Relaxed structures from a DFT study of AsH3 adsorbed on bare Mo(110)

They can include metastable forms and reference structures, such as a clean host or a free molecule. Learned potentials proposed many of the starting structures, and made any amorphous part.

A slab (AsH3Mo64), relaxed in r2SCAN+rVV10 with the first 32 atoms held:
68
Lattice="10.8912 0 0 -3.6304 10.2683 0 0 0 24" pbc="T T F"
Mo 0.908 1.284 5
Mo 3.63 1.284 5
Mo 6.353 1.284 5
Mo 9.076 1.284 5
Mo 0 3.851 5
Mo 2.723 3.851 5
Mo 5.446 3.851 5
Mo 8.168 3.851 5
Mo -0.908 6.418 5
Mo 1.815 6.418 5
Mo 4.538 6.418 5
Mo 7.261 6.418 5
Mo -1.815 8.985 5
Mo 0.908 8.985 5
Mo 3.63 8.985 5
Mo 6.353 8.985 5
Mo 0 0 7.223
Mo 2.723 0 7.223
Mo 5.446 0 7.223
Mo 8.168 0 7.223
Mo -0.908 2.567 7.223
Mo 1.815 2.567 7.223
Mo 4.538 2.567 7.223
Mo 7.261 2.567 7.223
Mo -1.815 5.134 7.223
Mo 0.908 5.134 7.223
Mo 3.63 5.134 7.223
Mo 6.353 5.134 7.223
Mo -2.723 7.701 7.223
Mo 0 7.701 7.223
Mo 2.723 7.701 7.223
Mo 5.446 7.701 7.223
Mo 0.906 1.29 9.45
Mo 6.349 1.291 9.442
Mo 2.704 3.819 9.411
Mo -0.911 6.415 9.439
Mo 4.535 6.417 9.446
Mo 6.374 9.016 9.414
Mo 3.634 1.277 9.457
Mo 9.069 1.294 9.454
Mo -0.01 3.853 9.456
Mo 5.441 3.854 9.463
Mo 8.153 3.864 9.464
Mo 1.82 6.414 9.464
Mo 7.257 6.423 9.471
Mo -1.806 8.98 9.457
Mo 0.924 8.971 9.466
Mo 3.636 8.979 9.467
Mo 2.699 0.013 11.579
Mo 8.14 0.024 11.578
Mo 10.874 0.025 11.591
Mo 4.532 2.544 11.592
Mo 1.793 2.56 11.569
Mo 7.22 2.583 11.585
Mo 9.972 2.561 11.59
Mo 0.906 5.128 11.577
Mo 3.584 5.065 11.572
Mo 9.053 5.164 11.587
Mo -2.67 7.693 11.598
Mo 0.018 7.699 11.616
Mo 5.491 7.788 11.623
Mo 1.821 10.254 11.619
Mo 6.347 5.132 11.678
Mo 2.75 7.687 11.707
H 6.92 8.636 12.695
H 1.434 8.616 12.762
As 4.489 6.412 13.445
H 4.577 6.422 14.952

A slab (AsH3Mo64), relaxed in r2SCAN+rVV10 with the first 32 atoms held:
68
Lattice="10.8912 0 0 -3.6304 10.2683 0 0 0 24" pbc="T T F"
Mo 0.908 1.284 5
Mo 3.63 1.284 5
Mo 6.353 1.284 5
Mo 9.076 1.284 5
Mo 0 3.851 5
Mo 2.723 3.851 5
Mo 5.446 3.851 5
Mo 8.168 3.851 5
Mo -0.908 6.418 5
Mo 1.815 6.418 5
Mo 4.538 6.418 5
Mo 7.261 6.418 5
Mo -1.815 8.985 5
Mo 0.908 8.985 5
Mo 3.63 8.985 5
Mo 6.353 8.985 5
Mo 0 0 7.223
Mo 2.723 0 7.223
Mo 5.446 0 7.223
Mo 8.168 0 7.223
Mo -0.908 2.567 7.223
Mo 1.815 2.567 7.223
Mo 4.538 2.567 7.223
Mo 7.261 2.567 7.223
Mo -1.815 5.134 7.223
Mo 0.908 5.134 7.223
Mo 3.63 5.134 7.223
Mo 6.353 5.134 7.223
Mo -2.723 7.701 7.223
Mo 0 7.701 7.223
Mo 2.723 7.701 7.223
Mo 5.446 7.701 7.223
Mo 3.608 1.251 9.416
Mo 0.002 3.848 9.441
Mo 5.436 3.857 9.444
Mo 7.284 6.45 9.416
Mo -1.822 8.989 9.448
Mo 3.634 8.984 9.441
Mo 0.894 1.287 9.455
Mo 6.347 1.285 9.468
Mo 9.06 1.295 9.461
Mo 2.727 3.848 9.466
Mo 8.165 3.855 9.468
Mo -0.897 6.415 9.458
Mo 1.834 6.404 9.459
Mo 4.542 6.414 9.465
Mo 0.913 8.976 9.458
Mo 6.345 8.996 9.455
Mo -0.001 0.001 11.594
Mo 8.135 0.024 11.595
Mo 4.482 2.507 11.617
Mo 1.776 2.587 11.579
Mo 9.949 2.59 11.594
Mo -1.773 5.123 11.593
Mo 0.926 5.125 11.592
Mo 6.392 5.207 11.617
Mo -2.73 7.737 11.584
Mo 0.021 7.686 11.581
Mo 2.738 7.687 11.592
Mo 5.414 7.732 11.578
Mo 1.839 10.232 11.592
Mo -0.944 10.263 11.583
Mo 7.258 2.569 11.67
Mo 3.631 5.133 11.701
H 4.134 0.873 12.671
H 7.813 6.079 12.671
As 5.368 3.907 13.461
H 5.474 3.838 14.965

A slab (AsH3Mo64), relaxed in r2SCAN+rVV10 with the first 32 atoms held:
68
Lattice="10.8912 0 0 -3.6304 10.2683 0 0 0 24" pbc="T T F"
Mo 0.908 1.284 5
Mo 3.63 1.284 5
Mo 6.353 1.284 5
Mo 9.076 1.284 5
Mo 0 3.851 5
Mo 2.723 3.851 5
Mo 5.446 3.851 5
Mo 8.168 3.851 5
Mo -0.908 6.418 5
Mo 1.815 6.418 5
Mo 4.538 6.418 5
Mo 7.261 6.418 5
Mo -1.815 8.985 5
Mo 0.908 8.985 5
Mo 3.63 8.985 5
Mo 6.353 8.985 5
Mo 0 0 7.223
Mo 2.723 0 7.223
Mo 5.446 0 7.223
Mo 8.168 0 7.223
Mo -0.908 2.567 7.223
Mo 1.815 2.567 7.223
Mo 4.538 2.567 7.223
Mo 7.261 2.567 7.223
Mo -1.815 5.134 7.223
Mo 0.908 5.134 7.223
Mo 3.63 5.134 7.223
Mo 6.353 5.134 7.223
Mo -2.723 7.701 7.223
Mo 0 7.701 7.223
Mo 2.723 7.701 7.223
Mo 5.446 7.701 7.223
Mo 0.904 1.263 9.434
Mo 8.172 3.85 9.446
Mo -0.902 6.415 9.448
Mo 4.557 6.427 9.437
Mo 7.274 6.421 9.439
Mo -1.818 8.975 9.435
Mo 0.904 8.982 9.446
Mo 3.623 1.285 9.467
Mo 6.35 1.285 9.457
Mo 9.072 1.285 9.457
Mo 0.002 3.835 9.451
Mo 2.711 3.855 9.479
Mo 5.444 3.852 9.47
Mo 1.828 6.419 9.463
Mo 3.635 8.985 9.451
Mo 6.353 8.985 9.454
Mo 5.464 0.002 11.577
Mo 10.882 0.006 11.575
Mo 7.271 2.545 11.589
Mo -0.905 2.573 11.583
Mo -1.812 5.128 11.582
Mo 6.388 5.123 11.598
Mo 3.696 5.176 11.641
Mo -2.707 7.692 11.564
Mo -0.007 7.71 11.594
Mo 2.736 7.691 11.606
Mo 5.437 7.7 11.58
Mo -0.888 10.244 11.595
Mo 4.553 10.247 11.593
Mo 1.77 2.524 11.65
Mo 4.572 2.535 11.672
Mo 0.89 5.141 11.683
H 3.051 1.516 12.699
H 5.055 4.294 12.701
H 1.244 6.834 12.731
As 2.368 4.101 13.528

A slab (AsH3Mo64), relaxed in r2SCAN+rVV10 with the first 32 atoms held:
68
Lattice="10.8912 0 0 -3.6304 10.2683 0 0 0 24" pbc="T T F"
Mo 0.908 1.284 5
Mo 3.63 1.284 5
Mo 6.353 1.284 5
Mo 9.076 1.284 5
Mo 0 3.851 5
Mo 2.723 3.851 5
Mo 5.446 3.851 5
Mo 8.168 3.851 5
Mo -0.908 6.418 5
Mo 1.815 6.418 5
Mo 4.538 6.418 5
Mo 7.261 6.418 5
Mo -1.815 8.985 5
Mo 0.908 8.985 5
Mo 3.63 8.985 5
Mo 6.353 8.985 5
Mo 0 0 7.223
Mo 2.723 0 7.223
Mo 5.446 0 7.223
Mo 8.168 0 7.223
Mo -0.908 2.567 7.223
Mo 1.815 2.567 7.223
Mo 4.538 2.567 7.223
Mo 7.261 2.567 7.223
Mo -1.815 5.134 7.223
Mo 0.908 5.134 7.223
Mo 3.63 5.134 7.223
Mo 6.353 5.134 7.223
Mo -2.723 7.701 7.223
Mo 0 7.701 7.223
Mo 2.723 7.701 7.223
Mo 5.446 7.701 7.223
Mo 2.717 3.844 9.442
Mo 4.544 6.428 9.437
Mo 0.908 1.284 9.458
Mo 3.634 1.281 9.458
Mo 6.353 1.284 9.452
Mo 9.077 1.283 9.457
Mo 8.168 3.85 9.45
Mo -0.004 3.853 9.455
Mo 5.436 3.856 9.46
Mo -0.907 6.418 9.451
Mo 1.823 6.411 9.459
Mo 7.265 6.415 9.455
Mo -1.815 8.986 9.458
Mo 0.907 8.984 9.451
Mo 3.627 8.987 9.454
Mo 6.352 8.983 9.459
Mo 8.167 0.001 11.589
Mo 1.808 2.559 11.571
Mo 4.548 2.551 11.585
Mo 7.264 2.566 11.587
Mo 9.98 2.566 11.59
Mo -1.814 5.133 11.593
Mo 0.892 5.136 11.585
Mo 6.368 5.132 11.577
Mo -2.721 7.701 11.589
Mo -0.001 7.702 11.586
Mo 2.719 7.709 11.583
Mo 5.446 7.704 11.578
Mo -3.63 10.266 11.594
Mo -0.908 10.265 11.591
Mo 1.816 10.265 11.592
Mo 3.625 5.138 11.657
As 3.708 4.945 14.236
H 4.065 3.634 14.898
H 2.462 5.195 15.059
H 4.631 5.809 15.065

A slab (AsH3Mo64), relaxed in rev-vdW-DF2 with the first 32 atoms held:
68
Lattice="10.9054 0 0 -3.6351 10.2817 0 0 0 24.0312" pbc="T T F"
Mo 0.909 1.286 5.007
Mo 3.635 1.286 5.007
Mo 6.361 1.286 5.007
Mo 9.088 1.286 5.007
Mo 0 3.856 5.007
Mo 2.727 3.856 5.007
Mo 5.453 3.856 5.007
Mo 8.179 3.856 5.007
Mo -0.909 6.426 5.007
Mo 1.817 6.426 5.007
Mo 4.544 6.426 5.007
Mo 7.27 6.426 5.007
Mo -1.817 8.997 5.007
Mo 0.909 8.997 5.007
Mo 3.635 8.997 5.007
Mo 6.361 8.997 5.007
Mo 0 0 7.232
Mo 2.727 0 7.232
Mo 5.453 0 7.232
Mo 8.179 0 7.232
Mo -0.909 2.57 7.232
Mo 1.817 2.57 7.232
Mo 4.544 2.57 7.232
Mo 7.27 2.57 7.232
Mo -1.817 5.141 7.232
Mo 0.909 5.141 7.232
Mo 3.635 5.141 7.232
Mo 6.361 5.141 7.232
Mo -2.727 7.711 7.232
Mo 0 7.711 7.232
Mo 2.727 7.711 7.232
Mo 5.453 7.711 7.232
Mo 0.911 1.287 9.469
Mo 3.638 1.281 9.466
Mo 6.362 1.286 9.462
Mo 9.089 1.284 9.467
Mo 2.721 3.849 9.451
Mo -0.003 3.857 9.465
Mo 5.443 3.862 9.471
Mo 8.179 3.855 9.462
Mo -0.908 6.426 9.462
Mo 1.827 6.419 9.469
Mo 4.548 6.433 9.451
Mo 7.275 6.425 9.466
Mo -1.819 8.997 9.468
Mo 0.909 8.996 9.462
Mo 3.632 8.999 9.465
Mo 6.36 8.994 9.469
Mo 8.178 0.003 11.603
Mo 1.813 2.566 11.591
Mo 4.551 2.555 11.589
Mo 7.275 2.567 11.601
Mo 9.993 2.571 11.603
Mo -1.815 5.14 11.606
Mo 0.899 5.139 11.597
Mo 6.379 5.139 11.589
Mo -2.724 7.712 11.602
Mo 0 7.711 11.598
Mo 2.725 7.721 11.597
Mo 5.456 7.717 11.59
Mo -3.633 10.28 11.607
Mo -0.909 10.28 11.602
Mo 1.819 10.279 11.605
Mo 3.626 5.147 11.674
As 3.808 5.027 14.269
H 3.731 3.688 15.002
H 5.051 5.536 14.995
H 2.796 5.753 15.158

A slab (AsH3Mo64), relaxed in vdW-DF2 with the first 32 atoms held:
68
Lattice="11.1831 0 0 -3.7277 10.5435 0 0 0 24.6432" pbc="T T F"
Mo 0.932 1.318 5.134
Mo 3.727 1.318 5.134
Mo 6.523 1.318 5.134
Mo 9.319 1.318 5.134
Mo 0 3.954 5.134
Mo 2.796 3.954 5.134
Mo 5.592 3.954 5.134
Mo 8.387 3.954 5.134
Mo -0.932 6.59 5.134
Mo 1.864 6.59 5.134
Mo 4.66 6.59 5.134
Mo 7.456 6.59 5.134
Mo -1.864 9.226 5.134
Mo 0.932 9.226 5.134
Mo 3.727 9.226 5.134
Mo 6.523 9.226 5.134
Mo 0 0 7.417
Mo 2.796 0 7.417
Mo 5.592 0 7.417
Mo 8.387 0 7.417
Mo -0.932 2.636 7.417
Mo 1.864 2.636 7.417
Mo 4.66 2.636 7.417
Mo 7.456 2.636 7.417
Mo -1.864 5.272 7.417
Mo 0.932 5.272 7.417
Mo 3.727 5.272 7.417
Mo 6.523 5.272 7.417
Mo -2.796 7.907 7.417
Mo 0 7.907 7.417
Mo 2.796 7.907 7.417
Mo 5.592 7.907 7.417
Mo 0.934 1.32 9.712
Mo 3.73 1.313 9.71
Mo 6.524 1.318 9.706
Mo 9.32 1.317 9.712
Mo -0.004 3.955 9.711
Mo 2.794 3.95 9.701
Mo 5.578 3.963 9.717
Mo 8.387 3.953 9.706
Mo -0.932 6.59 9.706
Mo 1.877 6.58 9.716
Mo 4.663 6.594 9.7
Mo 7.461 6.589 9.709
Mo -1.865 9.227 9.712
Mo 0.931 9.225 9.706
Mo 3.725 9.229 9.709
Mo 6.522 9.222 9.713
Mo 0.001 -0.001 11.904
Mo 8.386 0.003 11.899
Mo 1.858 2.627 11.887
Mo 4.665 2.619 11.885
Mo 7.459 2.634 11.898
Mo 10.248 2.635 11.9
Mo -1.864 5.271 11.903
Mo 0.917 5.269 11.887
Mo 6.538 5.273 11.884
Mo -2.793 7.907 11.899
Mo -0.001 7.909 11.895
Mo 2.795 7.92 11.886
Mo 5.597 7.915 11.89
Mo -0.932 10.54 11.899
Mo 1.865 10.542 11.903
Mo 3.726 5.277 11.999
As 3.748 5.239 14.731
H 3.958 3.931 15.501
H 2.527 5.691 15.54
H 4.77 6.054 15.53

A slab (AsH3Mo64), relaxed in RPBE with the first 32 atoms held:
68
Lattice="10.9969 0 0 -3.6656 10.3679 0 0 0 24.2328" pbc="T T F"
Mo 0.917 1.297 5.049
Mo 3.665 1.297 5.049
Mo 6.415 1.297 5.049
Mo 9.164 1.297 5.049
Mo 0 3.888 5.049
Mo 2.749 3.888 5.049
Mo 5.499 3.888 5.049
Mo 8.247 3.888 5.049
Mo -0.917 6.48 5.049
Mo 1.833 6.48 5.049
Mo 4.582 6.48 5.049
Mo 7.331 6.48 5.049
Mo -1.833 9.072 5.049
Mo 0.917 9.072 5.049
Mo 3.665 9.072 5.049
Mo 6.415 9.072 5.049
Mo 0 0 7.293
Mo 2.749 0 7.293
Mo 5.499 0 7.293
Mo 8.247 0 7.293
Mo -0.917 2.592 7.293
Mo 1.833 2.592 7.293
Mo 4.582 2.592 7.293
Mo 7.331 2.592 7.293
Mo -1.833 5.184 7.293
Mo 0.917 5.184 7.293
Mo 3.665 5.184 7.293
Mo 6.415 5.184 7.293
Mo -2.749 7.776 7.293
Mo 0 7.776 7.293
Mo 2.749 7.776 7.293
Mo 5.499 7.776 7.293
Mo 3.668 1.292 9.549
Mo 6.415 1.297 9.545
Mo -0.003 3.89 9.549
Mo 2.745 3.881 9.536
Mo 8.247 3.888 9.545
Mo -0.916 6.48 9.544
Mo 4.587 6.487 9.535
Mo 7.336 6.479 9.548
Mo 0.916 9.071 9.544
Mo 3.663 9.074 9.548
Mo 0.918 1.297 9.55
Mo 9.165 1.296 9.55
Mo 5.486 3.896 9.556
Mo 1.844 6.472 9.554
Mo -1.834 9.073 9.55
Mo 6.414 9.07 9.551
Mo 0 -0.001 11.7
Mo 5.499 -0.001 11.698
Mo 8.246 0.002 11.695
Mo 1.829 2.586 11.684
Mo 4.588 2.578 11.687
Mo 7.335 2.589 11.694
Mo 10.078 2.591 11.696
Mo -1.833 5.183 11.698
Mo 0.904 5.183 11.689
Mo 6.428 5.183 11.686
Mo -2.747 7.776 11.695
Mo -0.001 7.777 11.691
Mo 2.747 7.786 11.688
Mo 5.502 7.78 11.686
Mo -0.916 10.366 11.695
Mo 3.664 5.189 11.79
As 3.695 5.144 14.432
H 3.832 3.83 15.202
H 4.763 5.895 15.229
H 2.511 5.664 15.25

A slab (Mo64), relaxed in rev-vdW-DF2 with the first 32 atoms held:
64
Lattice="10.9054 0 0 -3.6351 10.2817 0 0 0 24.0312" pbc="T T F"
Mo 0.909 1.286 5.007
Mo 3.635 1.286 5.007
Mo 6.361 1.286 5.007
Mo 9.088 1.286 5.007
Mo 0 3.856 5.007
Mo 2.727 3.856 5.007
Mo 5.453 3.856 5.007
Mo 8.179 3.856 5.007
Mo -0.909 6.426 5.007
Mo 1.817 6.426 5.007
Mo 4.544 6.426 5.007
Mo 7.27 6.426 5.007
Mo -1.817 8.997 5.007
Mo 0.909 8.997 5.007
Mo 3.635 8.997 5.007
Mo 6.361 8.997 5.007
Mo 0 0 7.232
Mo 2.727 0 7.232
Mo 5.453 0 7.232
Mo 8.179 0 7.232
Mo -0.909 2.57 7.232
Mo 1.817 2.57 7.232
Mo 4.544 2.57 7.232
Mo 7.27 2.57 7.232
Mo -1.817 5.141 7.232
Mo 0.909 5.141 7.232
Mo 3.635 5.141 7.232
Mo 6.361 5.141 7.232
Mo -2.727 7.711 7.232
Mo 0 7.711 7.232
Mo 2.727 7.711 7.232
Mo 5.453 7.711 7.232
Mo 0.909 1.285 9.466
Mo 3.635 1.285 9.467
Mo 6.362 1.285 9.467
Mo 9.088 1.285 9.467
Mo 0 3.856 9.467
Mo 2.726 3.855 9.467
Mo 5.453 3.855 9.467
Mo 8.179 3.855 9.467
Mo -0.909 6.426 9.467
Mo 1.818 6.426 9.467
Mo 4.544 6.426 9.467
Mo 7.27 6.426 9.467
Mo -1.818 8.996 9.467
Mo 0.909 8.996 9.467
Mo 3.635 8.996 9.467
Mo 6.361 8.996 9.467
Mo 0 0 11.601
Mo 2.726 0 11.601
Mo 5.453 0 11.601
Mo 8.179 0 11.601
Mo -0.908 2.57 11.601
Mo 1.817 2.57 11.601
Mo 4.544 2.57 11.601
Mo 7.27 2.57 11.601
Mo -1.818 5.141 11.601
Mo 0.909 5.141 11.601
Mo 3.635 5.141 11.601
Mo 6.361 5.141 11.601
Mo -2.727 7.711 11.601
Mo 0 7.711 11.601
Mo 2.727 7.711 11.601
Mo 5.453 7.711 11.601

A slab (Mo64), relaxed in vdW-DF2 with the first 32 atoms held:
64
Lattice="11.1831 0 0 -3.7277 10.5435 0 0 0 24.6432" pbc="T T F"
Mo 0.932 1.318 5.134
Mo 3.727 1.318 5.134
Mo 6.523 1.318 5.134
Mo 9.319 1.318 5.134
Mo 0 3.954 5.134
Mo 2.796 3.954 5.134
Mo 5.592 3.954 5.134
Mo 8.387 3.954 5.134
Mo -0.932 6.59 5.134
Mo 1.864 6.59 5.134
Mo 4.66 6.59 5.134
Mo 7.456 6.59 5.134
Mo -1.864 9.226 5.134
Mo 0.932 9.226 5.134
Mo 3.727 9.226 5.134
Mo 6.523 9.226 5.134
Mo 0 0 7.417
Mo 2.796 0 7.417
Mo 5.592 0 7.417
Mo 8.387 0 7.417
Mo -0.932 2.636 7.417
Mo 1.864 2.636 7.417
Mo 4.66 2.636 7.417
Mo 7.456 2.636 7.417
Mo -1.864 5.272 7.417
Mo 0.932 5.272 7.417
Mo 3.727 5.272 7.417
Mo 6.523 5.272 7.417
Mo -2.796 7.907 7.417
Mo 0 7.907 7.417
Mo 2.796 7.907 7.417
Mo 5.592 7.907 7.417
Mo 0.932 1.318 9.71
Mo 3.728 1.318 9.71
Mo 6.524 1.318 9.71
Mo 9.319 1.318 9.71
Mo 0 3.954 9.71
Mo 2.796 3.954 9.71
Mo 5.591 3.954 9.71
Mo 8.387 3.954 9.71
Mo -0.932 6.59 9.71
Mo 1.864 6.59 9.71
Mo 4.66 6.59 9.71
Mo 7.455 6.59 9.71
Mo -1.864 9.225 9.71
Mo 0.932 9.226 9.71
Mo 3.728 9.225 9.71
Mo 6.523 9.226 9.71
Mo 0 -0.001 11.897
Mo 2.796 -0.001 11.897
Mo 5.592 0 11.897
Mo 8.387 0 11.897
Mo -0.931 2.636 11.897
Mo 1.863 2.636 11.897
Mo 4.66 2.635 11.897
Mo 7.456 2.636 11.897
Mo -1.864 5.272 11.897
Mo 0.932 5.272 11.897
Mo 3.727 5.271 11.897
Mo 6.523 5.272 11.897
Mo -2.796 7.907 11.897
Mo 0 7.908 11.897
Mo 2.796 7.908 11.897
Mo 5.592 7.907 11.897

A slab (Mo64), relaxed in RPBE with the first 32 atoms held:
64
Lattice="10.9969 0 0 -3.6656 10.3679 0 0 0 24.2328" pbc="T T F"
Mo 0.917 1.297 5.049
Mo 3.665 1.297 5.049
Mo 6.415 1.297 5.049
Mo 9.164 1.297 5.049
Mo 0 3.888 5.049
Mo 2.749 3.888 5.049
Mo 5.499 3.888 5.049
Mo 8.247 3.888 5.049
Mo -0.917 6.48 5.049
Mo 1.833 6.48 5.049
Mo 4.582 6.48 5.049
Mo 7.331 6.48 5.049
Mo -1.833 9.072 5.049
Mo 0.917 9.072 5.049
Mo 3.665 9.072 5.049
Mo 6.415 9.072 5.049
Mo 0 0 7.293
Mo 2.749 0 7.293
Mo 5.499 0 7.293
Mo 8.247 0 7.293
Mo -0.917 2.592 7.293
Mo 1.833 2.592 7.293
Mo 4.582 2.592 7.293
Mo 7.331 2.592 7.293
Mo -1.833 5.184 7.293
Mo 0.917 5.184 7.293
Mo 3.665 5.184 7.293
Mo 6.415 5.184 7.293
Mo -2.749 7.776 7.293
Mo 0 7.776 7.293
Mo 2.749 7.776 7.293
Mo 5.499 7.776 7.293
Mo 0.916 1.296 9.548
Mo 3.666 1.296 9.548
Mo 6.415 1.296 9.548
Mo 9.164 1.296 9.548
Mo 0 3.888 9.548
Mo 2.749 3.888 9.549
Mo 5.498 3.888 9.548
Mo 8.248 3.888 9.548
Mo -0.916 6.48 9.548
Mo 1.833 6.48 9.548
Mo 4.582 6.48 9.548
Mo 7.331 6.48 9.548
Mo -1.833 9.072 9.548
Mo 0.917 9.072 9.548
Mo 3.666 9.072 9.548
Mo 6.415 9.072 9.548
Mo 0 -0.001 11.694
Mo 2.749 -0.001 11.694
Mo 5.498 0 11.694
Mo 8.248 0 11.695
Mo -0.916 2.592 11.694
Mo 1.832 2.592 11.694
Mo 4.582 2.592 11.695
Mo 7.331 2.592 11.695
Mo -1.833 5.184 11.695
Mo 0.916 5.184 11.695
Mo 3.665 5.184 11.695
Mo 6.415 5.184 11.695
Mo -2.75 7.776 11.694
Mo 0 7.776 11.694
Mo 2.749 7.776 11.695
Mo 5.498 7.776 11.694

A slab (AsH3Mo64), relaxed in rev-vdW-DF2 with the first 32 atoms held:
68
Lattice="10.9054 0 0 -3.6351 10.2817 0 0 0 24.0312" pbc="T T F"
Mo 0.909 1.286 5.007
Mo 3.635 1.286 5.007
Mo 6.361 1.286 5.007
Mo 9.088 1.286 5.007
Mo 0 3.856 5.007
Mo 2.727 3.856 5.007
Mo 5.453 3.856 5.007
Mo 8.179 3.856 5.007
Mo -0.909 6.426 5.007
Mo 1.817 6.426 5.007
Mo 4.544 6.426 5.007
Mo 7.27 6.426 5.007
Mo -1.817 8.997 5.007
Mo 0.909 8.997 5.007
Mo 3.635 8.997 5.007
Mo 6.361 8.997 5.007
Mo 0 0 7.232
Mo 2.727 0 7.232
Mo 5.453 0 7.232
Mo 8.179 0 7.232
Mo -0.909 2.57 7.232
Mo 1.817 2.57 7.232
Mo 4.544 2.57 7.232
Mo 7.27 2.57 7.232
Mo -1.817 5.141 7.232
Mo 0.909 5.141 7.232
Mo 3.635 5.141 7.232
Mo 6.361 5.141 7.232
Mo -2.727 7.711 7.232
Mo 0 7.711 7.232
Mo 2.727 7.711 7.232
Mo 5.453 7.711 7.232
Mo 5.468 3.876 9.437
Mo -1.837 8.974 9.431
Mo 0.91 1.282 9.469
Mo 3.635 1.282 9.463
Mo 6.354 1.296 9.475
Mo 9.087 1.281 9.464
Mo 0.009 3.849 9.472
Mo 2.73 3.859 9.475
Mo 8.188 3.859 9.463
Mo -0.912 6.419 9.466
Mo 1.815 6.43 9.46
Mo 4.543 6.429 9.461
Mo 7.277 6.426 9.461
Mo 0.895 8.998 9.474
Mo 3.625 9.002 9.473
Mo 6.361 8.993 9.459
Mo -0.882 2.548 11.598
Mo 4.57 2.645 11.637
Mo 7.274 2.558 11.609
Mo 0.934 5.123 11.598
Mo 6.381 5.115 11.608
Mo 9.077 5.132 11.598
Mo 3.603 5.185 11.61
Mo -2.723 7.706 11.586
Mo -0.02 7.728 11.608
Mo 2.739 7.709 11.609
Mo 5.436 7.722 11.596
Mo -0.974 10.249 11.605
Mo 4.559 10.261 11.609
Mo 7.255 10.28 11.605
Mo 5.409 0.036 11.732
Mo 1.816 2.568 11.68
H 6.936 0.88 12.749
H 4.906 4.305 12.74
H 1.466 8.597 12.746
As 3.602 1.278 13.522

A slab (AsH3Mo64), relaxed in vdW-DF2 with the first 32 atoms held:
68
Lattice="11.1831 0 0 -3.7277 10.5435 0 0 0 24.6432" pbc="T T F"
Mo 0.932 1.318 5.134
Mo 3.727 1.318 5.134
Mo 6.523 1.318 5.134
Mo 9.319 1.318 5.134
Mo 0 3.954 5.134
Mo 2.796 3.954 5.134
Mo 5.592 3.954 5.134
Mo 8.387 3.954 5.134
Mo -0.932 6.59 5.134
Mo 1.864 6.59 5.134
Mo 4.66 6.59 5.134
Mo 7.456 6.59 5.134
Mo -1.864 9.226 5.134
Mo 0.932 9.226 5.134
Mo 3.727 9.226 5.134
Mo 6.523 9.226 5.134
Mo 0 0 7.417
Mo 2.796 0 7.417
Mo 5.592 0 7.417
Mo 8.387 0 7.417
Mo -0.932 2.636 7.417
Mo 1.864 2.636 7.417
Mo 4.66 2.636 7.417
Mo 7.456 2.636 7.417
Mo -1.864 5.272 7.417
Mo 0.932 5.272 7.417
Mo 3.727 5.272 7.417
Mo 6.523 5.272 7.417
Mo -2.796 7.907 7.417
Mo 0 7.907 7.417
Mo 2.796 7.907 7.417
Mo 5.592 7.907 7.417
Mo 0.935 1.312 9.713
Mo 3.729 1.315 9.715
Mo 6.514 1.33 9.722
Mo 9.318 1.313 9.708
Mo 0.009 3.947 9.715
Mo 2.803 3.957 9.72
Mo 5.607 3.975 9.68
Mo 8.396 3.958 9.708
Mo -0.935 6.582 9.712
Mo 1.86 6.595 9.703
Mo 4.66 6.592 9.704
Mo 7.463 6.588 9.708
Mo -1.885 9.202 9.672
Mo 0.915 9.23 9.722
Mo 3.715 9.232 9.718
Mo 6.523 9.221 9.702
Mo -0.903 2.615 11.892
Mo 7.454 2.622 11.906
Mo 0.963 5.247 11.893
Mo 6.551 5.236 11.908
Mo 3.69 5.322 11.906
Mo 9.304 5.263 11.898
Mo -2.788 7.903 11.883
Mo -0.027 7.934 11.905
Mo 2.817 7.897 11.904
Mo 5.571 7.925 11.89
Mo -0.997 10.515 11.919
Mo 4.682 10.517 11.904
Mo 7.442 10.539 11.898
Mo 5.547 0.041 12.036
Mo 1.851 2.641 11.975
Mo 4.685 2.706 11.951
H 7.135 0.891 13.041
H 5.018 4.44 13.031
H 1.52 8.796 13.033
As 3.674 1.32 13.883

A slab (AsH3Mo64), relaxed in RPBE with the first 32 atoms held:
68
Lattice="10.9969 0 0 -3.6656 10.3679 0 0 0 24.2328" pbc="T T F"
Mo 0.917 1.297 5.049
Mo 3.665 1.297 5.049
Mo 6.415 1.297 5.049
Mo 9.164 1.297 5.049
Mo 0 3.888 5.049
Mo 2.749 3.888 5.049
Mo 5.499 3.888 5.049
Mo 8.247 3.888 5.049
Mo -0.917 6.48 5.049
Mo 1.833 6.48 5.049
Mo 4.582 6.48 5.049
Mo 7.331 6.48 5.049
Mo -1.833 9.072 5.049
Mo 0.917 9.072 5.049
Mo 3.665 9.072 5.049
Mo 6.415 9.072 5.049
Mo 0 0 7.293
Mo 2.749 0 7.293
Mo 5.499 0 7.293
Mo 8.247 0 7.293
Mo -0.917 2.592 7.293
Mo 1.833 2.592 7.293
Mo 4.582 2.592 7.293
Mo 7.331 2.592 7.293
Mo -1.833 5.184 7.293
Mo 0.917 5.184 7.293
Mo 3.665 5.184 7.293
Mo 6.415 5.184 7.293
Mo -2.749 7.776 7.293
Mo 0 7.776 7.293
Mo 2.749 7.776 7.293
Mo 5.499 7.776 7.293
Mo 3.666 1.292 9.547
Mo 9.164 1.292 9.547
Mo 5.514 3.909 9.518
Mo 8.257 3.892 9.546
Mo -0.919 6.472 9.549
Mo 1.831 6.482 9.543
Mo 4.581 6.485 9.545
Mo 7.338 6.48 9.544
Mo -1.854 9.049 9.512
Mo 6.412 9.069 9.543
Mo 0.919 1.291 9.552
Mo 6.407 1.309 9.558
Mo 0.011 3.88 9.556
Mo 2.755 3.891 9.558
Mo 0.901 9.073 9.557
Mo 3.654 9.078 9.556
Mo 10.983 -0.001 11.698
Mo -0.889 2.568 11.69
Mo 7.332 2.577 11.703
Mo 4.607 2.665 11.741
Mo 0.946 5.163 11.69
Mo 3.638 5.225 11.706
Mo 6.433 5.155 11.7
Mo 9.151 5.175 11.691
Mo -2.744 7.771 11.677
Mo -0.018 7.797 11.701
Mo 2.759 7.777 11.704
Mo 5.479 7.79 11.689
Mo -0.978 10.337 11.706
Mo 4.593 10.35 11.704
Mo 5.454 0.038 11.834
Mo 1.834 2.587 11.778
H 6.999 0.884 12.843
H 4.946 4.343 12.83
H 1.485 8.666 12.838
As 3.628 1.29 13.637
